Relaxed structures: Pm-3m SmRh(111) on P63/mmc WSe2(0001)

4 cells of SmRh(111) on 9 of WSe2(0001), with [01-1] along [11-20]; the film is strained by +0.9% and +0.9% in the plane and −0.7% along its normal. The learned potential PET-MAD placed the film on the substrate, for up to three pairs of terminations. DFT then relaxed up to 6 Å on each side of the interface, with the rest of the substrate held and the rest of the film rigid, and the same atoms of each slab alone.

The interface (24 Rh, 72 Se, 24 Sm and 36 W atoms), relaxed in r2SCAN+rVV10:
156
Lattice="9.8979 0 0 -4.949 8.5719 0 0 0 50.4" pbc="T T F"
Se 1.656 0.946 7.448
Se 4.955 0.946 7.448
Se 8.255 0.946 7.448
Se 0.006 3.803 7.448
Se 3.306 3.803 7.448
Se 6.605 3.803 7.448
Se -1.643 6.66 7.448
Se 1.656 6.66 7.448
Se 4.955 6.66 7.448
W 0.004 1.898 9.112
W 3.303 1.898 9.112
W 6.602 1.898 9.112
W -1.646 4.755 9.112
W 1.653 4.755 9.112
W 4.953 4.755 9.112
W -3.296 7.613 9.112
W 0.004 7.613 9.112
W 3.303 7.613 9.112
Se 1.654 0.945 10.773
Se 4.953 0.945 10.773
Se 8.252 0.945 10.773
Se 0.004 3.802 10.773
Se 3.303 3.802 10.773
Se 6.603 3.802 10.773
Se -1.646 6.66 10.773
Se 1.653 6.66 10.773
Se 4.953 6.66 10.773
Se 0 1.905 14.088
Se 3.299 1.905 14.088
Se 6.599 1.905 14.088
Se -1.65 4.762 14.088
Se 1.65 4.762 14.088
Se 4.949 4.762 14.088
Se -3.299 7.619 14.088
Se 0 7.619 14.088
Se 3.299 7.619 14.088
W 1.65 0.952 15.755
W 4.949 0.952 15.755
W 8.248 0.952 15.755
W 0 3.81 15.755
W 3.299 3.81 15.755
W 6.599 3.81 15.755
W -1.65 6.667 15.755
W 1.65 6.667 15.755
W 4.949 6.667 15.755
Se 0 1.905 17.421
Se 3.299 1.905 17.421
Se 6.599 1.905 17.421
Se -1.65 4.762 17.421
Se 1.65 4.762 17.421
Se 4.949 4.762 17.421
Se -3.299 7.619 17.421
Se 0 7.619 17.421
Se 3.299 7.619 17.421
Se 1.65 0.952 20.63
Se 4.949 0.952 20.63
Se 8.248 0.952 20.63
Se 0 3.81 20.63
Se 3.299 3.81 20.63
Se 6.599 3.81 20.63
Se -1.65 6.667 20.63
Se 1.65 6.667 20.63
Se 4.949 6.667 20.63
W 0 1.905 22.296
W 3.299 1.905 22.296
W 6.599 1.905 22.296
W -1.65 4.762 22.296
W 1.65 4.762 22.296
W 4.949 4.762 22.296
W -3.299 7.619 22.296
W 0 7.619 22.296
W 3.299 7.619 22.296
Se 1.65 0.952 23.963
Se 4.949 0.952 23.963
Se 8.248 0.952 23.963
Se 0 3.81 23.963
Se 3.299 3.81 23.963
Se 6.599 3.81 23.963
Se -1.65 6.667 23.963
Se 1.65 6.667 23.963
Se 4.949 6.667 23.963
Se -0.001 1.916 27.198
Se 3.307 1.92 27.202
Se 6.582 1.923 27.199
Se -1.664 4.785 27.2
Se 1.651 4.782 27.195
Se 4.943 4.777 27.189
Se -3.298 7.621 27.203
Se -0.009 7.635 27.245
Se 3.293 7.624 27.195
W 1.67 0.952 28.855
W 4.946 0.986 28.886
W 8.221 0.956 28.85
W -0.006 3.848 28.85
W 3.301 3.829 28.866
W 6.584 3.83 28.869
W -1.671 6.669 28.889
W 1.662 6.671 28.873
W 4.943 6.672 28.867
Se -0.007 1.919 30.45
Se 4.941 4.778 30.543
Se 3.261 1.949 30.582
Se 6.631 1.948 30.579
Se -1.66 4.726 30.582
Se 1.647 4.736 30.572
Se -3.349 7.649 30.583
Se 0.003 7.63 30.563
Se 3.33 7.652 30.57
Rh 2.362 3.333 32.742
Rh 7.529 3.331 32.744
Rh 4.946 7.727 32.751
Rh -0.031 7.75 32.923
Sm 4.971 1.929 33.306
Sm -2.391 6.262 33.304
Sm 2.414 6.276 33.294
Sm 0.019 1.93 33.401
Rh 4.979 4.81 34.429
Rh 2.534 0.512 34.509
Rh 7.429 0.506 34.497
Rh 0.035 4.82 34.5
Sm 2.526 3.4 35.439
Sm 7.431 3.394 35.438
Sm 4.974 7.625 35.437
Sm 0.035 7.666 35.591
Rh 0.034 1.942 36.397
Rh 4.982 1.952 36.364
Rh -2.434 6.235 36.358
Rh 2.501 6.236 36.355
Sm 4.976 4.809 37.347
Sm 2.476 0.537 37.361
Sm 7.479 0.537 37.364
Sm 0.029 4.779 37.366
Rh 2.494 3.385 38.447
Rh 7.443 3.385 38.447
Rh 0.02 7.671 38.447
Rh 4.969 7.671 38.447
Sm 0.021 1.956 39.354
Sm 4.97 1.956 39.354
Sm -2.453 6.242 39.354
Sm 2.496 6.242 39.354
Rh 2.495 0.525 40.399
Rh 7.444 0.525 40.399
Rh 0.021 4.811 40.399
Rh 4.97 4.811 40.399
Sm 2.495 3.384 41.264
Sm 7.444 3.384 41.264
Sm 0.021 7.67 41.264
Sm 4.97 7.67 41.264
Rh 0.02 1.951 42.146
Rh 4.969 1.951 42.146
Rh -2.454 6.237 42.146
Rh 2.495 6.237 42.146
Sm 2.492 0.527 43.133
Sm 7.441 0.527 43.133
Sm 0.018 4.813 43.133
Sm 4.967 4.813 43.133

The strained slab of Pm-3m SmRh(111) alone (24 Rh and 24 Sm atoms), relaxed in r2SCAN+rVV10:
48
Lattice="9.8979 0 0 -4.949 8.5719 0 0 0 24" pbc="T T F"
Rh 2.433 3.414 6.873
Rh 7.381 3.414 6.873
Rh -0.042 7.7 6.873
Rh 4.907 7.7 6.873
Sm 0.012 1.959 7.221
Sm 4.961 1.959 7.221
Sm -2.463 6.245 7.221
Sm 2.486 6.245 7.221
Rh 2.496 0.525 8.295
Rh 7.445 0.525 8.295
Rh 0.021 4.811 8.295
Rh 4.97 4.811 8.295
Sm 2.5 3.381 9.39
Sm 7.449 3.381 9.39
Sm 0.026 7.667 9.39
Sm 4.975 7.667 9.39
Rh 0.032 1.949 10.278
Rh 4.981 1.949 10.278
Rh -2.442 6.235 10.278
Rh 2.507 6.235 10.278
Sm 2.501 0.525 11.241
Sm 7.45 0.525 11.241
Sm 0.026 4.811 11.241
Sm 4.975 4.811 11.241
Rh 2.494 3.387 12.345
Rh 7.443 3.387 12.345
Rh 0.019 7.673 12.345
Rh 4.968 7.673 12.345
Sm 0.02 1.958 13.251
Sm 4.969 1.958 13.251
Sm -2.454 6.244 13.251
Sm 2.495 6.244 13.251
Rh 2.494 0.527 14.296
Rh 7.444 0.527 14.296
Rh 0.02 4.813 14.296
Rh 4.969 4.813 14.296
Sm 2.494 3.386 15.161
Sm 7.443 3.386 15.161
Sm 0.02 7.672 15.161
Sm 4.969 7.672 15.161
Rh 0.019 1.953 16.043
Rh 4.968 1.953 16.043
Rh -2.455 6.239 16.043
Rh 2.494 6.239 16.043
Sm 2.491 0.53 17.03
Sm 7.441 0.53 17.03
Sm 0.017 4.816 17.03
Sm 4.966 4.816 17.03

The interface (24 Rh, 72 Se, 24 Sm and 36 W atoms), relaxed in r2SCAN+rVV10:
156
Lattice="9.8979 0 0 -4.949 8.5719 0 0 0 50.4" pbc="T T F"
Se 1.656 0.946 7.363
Se 4.955 0.946 7.363
Se 8.255 0.946 7.363
Se 0.006 3.803 7.363
Se 3.306 3.803 7.363
Se 6.605 3.803 7.363
Se -1.643 6.66 7.363
Se 1.656 6.66 7.363
Se 4.955 6.66 7.363
W 0.004 1.898 9.027
W 3.303 1.898 9.027
W 6.602 1.898 9.027
W -1.646 4.755 9.027
W 1.653 4.755 9.027
W 4.953 4.755 9.027
W -3.296 7.613 9.027
W 0.004 7.613 9.027
W 3.303 7.613 9.027
Se 1.654 0.945 10.687
Se 4.953 0.945 10.687
Se 8.252 0.945 10.687
Se 0.004 3.802 10.687
Se 3.303 3.802 10.687
Se 6.603 3.802 10.687
Se -1.646 6.66 10.687
Se 1.653 6.66 10.687
Se 4.953 6.66 10.687
Se 0 1.905 14.003
Se 3.299 1.905 14.003
Se 6.599 1.905 14.003
Se -1.65 4.762 14.003
Se 1.65 4.762 14.003
Se 4.949 4.762 14.003
Se -3.299 7.619 14.003
Se 0 7.619 14.003
Se 3.299 7.619 14.003
W 1.65 0.952 15.67
W 4.949 0.952 15.67
W 8.248 0.952 15.67
W 0 3.81 15.67
W 3.299 3.81 15.67
W 6.599 3.81 15.67
W -1.65 6.667 15.67
W 1.65 6.667 15.67
W 4.949 6.667 15.67
Se 0 1.905 17.336
Se 3.299 1.905 17.336
Se 6.599 1.905 17.336
Se -1.65 4.762 17.336
Se 1.65 4.762 17.336
Se 4.949 4.762 17.336
Se -3.299 7.619 17.336
Se 0 7.619 17.336
Se 3.299 7.619 17.336
Se 1.65 0.952 20.545
Se 4.949 0.952 20.545
Se 8.248 0.952 20.545
Se 0 3.81 20.545
Se 3.299 3.81 20.545
Se 6.599 3.81 20.545
Se -1.65 6.667 20.545
Se 1.65 6.667 20.545
Se 4.949 6.667 20.545
W 0 1.905 22.211
W 3.299 1.905 22.211
W 6.599 1.905 22.211
W -1.65 4.762 22.211
W 1.65 4.762 22.211
W 4.949 4.762 22.211
W -3.299 7.619 22.211
W 0 7.619 22.211
W 3.299 7.619 22.211
Se 1.65 0.952 23.877
Se 4.949 0.952 23.877
Se 8.248 0.952 23.877
Se 0 3.81 23.877
Se 3.299 3.81 23.877
Se 6.599 3.81 23.877
Se -1.65 6.667 23.877
Se 1.65 6.667 23.877
Se 4.949 6.667 23.877
Se -0.018 1.917 27.058
Se 3.28 1.897 27.058
Se 6.579 1.918 27.055
Se -1.669 4.776 27.054
Se 1.622 4.77 27.056
Se 4.935 4.772 27.057
Se -3.301 7.642 27.059
Se -0.037 7.642 27.061
Se 3.28 7.642 27.056
W 1.626 0.968 28.74
W 4.938 0.971 28.74
W 8.227 0.991 28.723
W -0.044 3.812 28.723
W 3.278 3.792 28.71
W 6.602 3.81 28.722
W -1.67 6.67 28.74
W 1.607 6.694 28.711
W 4.954 6.697 28.711
Se -0.017 1.917 30.448
Se 3.278 1.919 30.425
Se 6.575 1.917 30.448
Se -1.671 4.78 30.448
Se 1.651 4.788 30.353
Se 4.904 4.79 30.353
Se -3.321 7.633 30.426
Se -0.019 7.632 30.424
Se 3.279 7.607 30.355
Sm 3.277 0.022 33.005
Sm 8.244 0.305 33.028
Sm 0.572 4.156 33.033
Sm 6.012 4.16 33.022
Rh 3.287 5.73 34.08
Rh 0.796 1.456 34.166
Rh 5.785 1.457 34.16
Rh -1.658 5.709 34.161
Sm 3.295 2.932 34.933
Sm 0.867 7.131 34.919
Sm 5.713 7.126 34.932
Sm -1.661 2.875 35.238
Rh 3.283 0.02 35.848
Rh 8.237 0.003 35.944
Rh 0.826 4.311 35.946
Rh 5.755 4.308 35.946
Sm 3.283 5.734 36.937
Sm 0.862 1.417 36.98
Sm 5.706 1.412 36.976
Sm -1.661 5.799 36.976
Rh 3.285 2.887 37.856
Rh 0.822 7.155 37.854
Rh 5.749 7.156 37.855
Rh 8.229 2.879 37.977
Sm 3.288 0.016 38.99
Sm 8.237 0.016 38.99
Sm 0.813 4.302 38.99
Sm 5.763 4.302 38.99
Rh 0.81 1.444 39.928
Rh 5.759 1.444 39.928
Rh -1.664 5.73 39.928
Rh 3.285 5.73 39.928
Sm 3.287 2.872 40.818
Sm 8.236 2.872 40.818
Sm 0.812 7.157 40.818
Sm 5.761 7.157 40.818
Rh 3.288 0.018 41.85
Rh 8.238 0.018 41.85
Rh 0.814 4.303 41.85
Rh 5.763 4.303 41.85
Sm 0.811 1.441 42.857
Sm 5.76 1.441 42.857
Sm -1.663 5.727 42.857
Sm 3.286 5.727 42.857
Rh 3.283 2.866 43.344
Rh 8.232 2.866 43.344
Rh 0.809 7.152 43.344
Rh 5.758 7.152 43.344

The strained slab of Pm-3m SmRh(111) alone (24 Rh and 24 Sm atoms), relaxed in r2SCAN+rVV10:
48
Lattice="9.8979 0 0 -4.949 8.5719 0 0 0 24" pbc="T T F"
Sm 3.267 0.035 6.781
Sm 8.216 0.035 6.781
Sm 0.793 4.321 6.781
Sm 5.742 4.321 6.781
Rh 0.794 1.464 7.79
Rh 5.743 1.464 7.79
Rh -1.68 5.75 7.79
Rh 3.269 5.75 7.79
Sm 3.271 2.89 8.691
Sm 8.22 2.89 8.691
Sm 0.796 7.176 8.691
Sm 5.745 7.176 8.691
Rh 3.266 0.036 9.582
Rh 8.215 0.036 9.582
Rh 0.791 4.322 9.582
Rh 5.74 4.322 9.582
Sm 0.798 1.46 10.654
Sm 5.747 1.46 10.654
Sm -1.676 5.746 10.654
Sm 3.273 5.746 10.654
Rh 3.278 2.885 11.573
Rh 8.227 2.885 11.573
Rh 0.804 7.171 11.573
Rh 5.753 7.171 11.573
Sm 3.283 0.024 12.675
Sm 8.232 0.024 12.675
Sm 0.809 4.31 12.675
Sm 5.758 4.31 12.675
Rh 0.806 1.452 13.613
Rh 5.755 1.452 13.613
Rh -1.669 5.738 13.613
Rh 3.28 5.738 13.613
Sm 3.282 2.879 14.504
Sm 8.231 2.879 14.504
Sm 0.808 7.165 14.504
Sm 5.757 7.165 14.504
Rh 3.284 0.025 15.536
Rh 8.233 0.025 15.536
Rh 0.81 4.311 15.536
Rh 5.758 4.311 15.536
Sm 0.807 1.449 16.543
Sm 5.756 1.449 16.543
Sm -1.668 5.735 16.543
Sm 3.281 5.735 16.543
Rh 3.279 2.874 17.03
Rh 8.228 2.874 17.03
Rh 0.804 7.16 17.03
Rh 5.753 7.16 17.03
